Relaxed point defects in Ta2Sc4C5 (C2/m)

Each is one defect in a periodic cell, named by the atoms that it adds and removes. Nearby atoms may have rearranged, and its site needn't be the most stable one. Unless it was free, the lattice is the bulk crystal's, which may come from another functional.

O in place of one C atom (C44OSc36Ta18, net moment 4.9 μB), relaxed in r2SCAN:
99
Lattice="0 -9.7514 0 -8.5004 -4.8757 -0.0142 0.1135 0 -15.9264" pbc="T T T"
Sc -7.512 -12.958 -14.648
Sc -4.679 -11.422 -14.642
Sc -4.678 -8.081 -14.642
Sc -7.511 -6.546 -14.649
Sc -1.846 -6.547 -14.639
Sc -1.846 -3.205 -14.639
Ta -7.677 -9.751 -14.508
Ta -2.008 -9.752 -14.496
Ta -4.84 -4.876 -14.499
C -6.66 -11.367 -13.263
C -3.654 -9.751 -13.267
C -6.654 -8.136 -13.266
C -0.99 -8.137 -13.258
C -3.823 -6.492 -13.259
C -6.486 -4.877 -13.268
C -0.821 -4.879 -13.26
C -3.825 -3.26 -13.261
C -0.99 -1.613 -13.26
Ta -5.798 -12.809 -12.046
Sc -5.56 -9.751 -12.028
Ta -2.961 -7.941 -12.038
Ta -5.794 -6.69 -12.046
Ta -0.129 -6.691 -12.043
Sc -8.392 -4.876 -12.031
Sc -2.729 -4.877 -12.021
Ta -0.131 -3.058 -12.04
Ta -2.964 -1.815 -12.041
C -7.521 -12.916 -10.779
C -4.684 -11.453 -10.773
C -4.671 -8.045 -10.756
C -7.515 -6.587 -10.79
C -1.855 -6.6 -10.756
C -1.852 -3.165 -10.781
Sc -6.507 -11.447 -9.234
Sc -3.802 -9.765 -9.237
Sc -6.514 -8.059 -9.24
Sc -0.815 -8.051 -9.245
Sc -3.685 -6.563 -9.23
Sc -6.616 -4.873 -9.234
Sc -0.954 -4.876 -9.231
Sc -3.684 -3.182 -9.231
Sc -0.845 -1.694 -9.235
C -2.777 -11.302 -7.968
C -5.579 -9.734 -7.967
C 0.025 -9.734 -7.968
O -2.777 -8.121 -7.968
C -5.579 -6.491 -7.973
C 0.025 -6.491 -7.963
C -2.777 -4.915 -7.968
C -5.607 -3.28 -7.971
C 0.053 -3.28 -7.965
Sc -7.54 -12.935 -6.71
Sc -4.708 -11.445 -6.701
Sc -1.751 -9.765 -6.698
Sc -7.438 -9.749 -6.716
Sc -4.738 -8.051 -6.691
Sc -7.546 -6.571 -6.716
Sc -1.868 -6.563 -6.706
Sc -4.6 -4.876 -6.705
Sc -1.87 -3.182 -6.705
C -6.539 -11.462 -5.161
C -6.533 -8.04 -5.171
C -0.882 -8.045 -5.18
C -3.698 -6.6 -5.18
C -3.701 -3.165 -5.155
C -0.87 -1.702 -5.163
Ta -5.423 -12.81 -3.896
Ta -8.26 -11.566 -3.904
Sc -5.662 -9.751 -3.919
Sc 0.006 -9.751 -3.908
Ta -8.256 -7.933 -3.904
Ta -2.593 -7.941 -3.897
Ta -5.424 -6.691 -3.893
Sc -2.824 -4.877 -3.915
Ta -2.589 -1.815 -3.895
C -7.4 -13.012 -2.684
C -4.563 -11.365 -2.676
C -7.568 -9.752 -2.682
C -1.9 -9.751 -2.669
C -4.563 -8.137 -2.677
C -7.394 -6.491 -2.687
C -1.73 -6.492 -2.677
C -4.732 -4.879 -2.675
C -1.729 -3.26 -2.675
Ta -3.545 -9.752 -1.44
Ta -6.377 -4.876 -1.442
Ta -0.713 -4.876 -1.437
Sc -6.543 -11.422 -1.301
Sc -6.542 -8.082 -1.302
Sc -0.876 -8.081 -1.293
Sc -3.707 -6.547 -1.297
Sc -3.707 -3.205 -1.297
Sc -0.874 -1.671 -1.294
C -2.833 -11.27 -0.005
C -2.833 -8.233 -0.005
C -5.667 -6.394 -0.009
C 0 -6.394 -0.001
C -5.667 -3.358 -0.01
C 0 -3.358 0
